Relaxed structures: Im-3m Ta(100) on Fm-3m ZrC(100)

1 cell of Ta(100) on 1 of ZrC(100), with [010] along [011]; the film is strained by +1.0% and +1.0% in the plane and −1.3% along its normal. The learned potential PET-MAD placed the film on the substrate, for up to three pairs of terminations. DFT then relaxed up to 6 Å on each side of the interface, with the rest of the substrate held and the rest of the film rigid, and the same atoms of each slab alone.

The interface (C5Ta7Zr5), relaxed in r2SCAN+rVV10:
17
Lattice="3.3272 0 0 0 3.3272 0 0 0 34.56" pbc="T T F"
C 1.662 1.66 6.759
Zr 3.324 3.326 6.835
Zr 1.662 1.665 9.127
C 3.324 3.325 9.089
Zr 0 0 11.448
C 1.664 1.664 11.448
C 0.001 0.002 13.825
Zr 1.664 1.665 13.774
Zr 0.001 0.002 16.082
C 1.665 1.667 16.187
Ta 1.666 1.668 18.304
Ta 0.003 0.006 19.862
Ta 1.668 1.67 21.487
Ta 0.005 0.007 23.129
Ta 1.668 1.67 24.782
Ta 0.002 0.004 26.438
Ta 1.663 1.669 27.85

The strained slab of Im-3m Ta(100) alone (Ta7), relaxed in r2SCAN+rVV10:
7
Lattice="3.3272 0 0 0 3.3272 0 0 0 23.04" pbc="T T F"
Ta 1.674 1.683 6.768
Ta 0.011 0.02 8.2
Ta 1.675 1.683 9.835
Ta 0.012 0.019 11.518
Ta 1.675 1.682 13.17
Ta 0.008 0.016 14.826
Ta 1.67 1.681 16.238
